Relaxed surfaces of ZnSnO2 (Pca21)

Miller indices refer to the conventional cell with roughly a = 5.6 Å, b = 8.8 Å, c = 5.1 Å. A slab's termination, or an adsorbate's site, needn't be the most stable one. Unless it was free, the lattice is the bulk crystal's, which may come from another functional.

A (010) slab (16 O, 8 Sn and 8 Zn atoms), relaxed in r2SCAN+rVV10:
32
Lattice="5.1744 0 0 0 5.5615 0 0 0 28.6736" pbc="T T F"
Sn 1.399 2.997 7.139
Sn 3.987 5.345 7.139
O 3.312 3.475 7.782
O 0.725 4.867 7.782
O 3.48 0.541 9.082
O 0.893 2.24 9.082
Zn 1.502 0.357 9.211
Zn 4.089 2.424 9.211
Zn 1.505 3.135 10.731
Zn 4.092 5.207 10.731
O 3.482 3.326 10.859
O 0.895 5.017 10.859
O 3.306 0.713 12.147
O 0.718 2.068 12.147
Sn 1.408 0.213 12.802
Sn 3.995 2.568 12.802
Sn 1.408 2.994 15.872
Sn 3.995 5.348 15.872
O 3.306 3.494 16.527
O 0.718 4.849 16.527
O 3.482 0.545 17.814
O 0.895 2.236 17.814
Zn 1.505 0.354 17.943
Zn 4.092 2.427 17.943
Zn 1.502 3.138 19.463
Zn 4.089 5.204 19.463
O 3.48 3.321 19.592
O 0.893 5.021 19.592
O 3.312 0.694 20.892
O 0.725 2.086 20.892
Sn 1.399 0.217 21.534
Sn 3.987 2.564 21.534
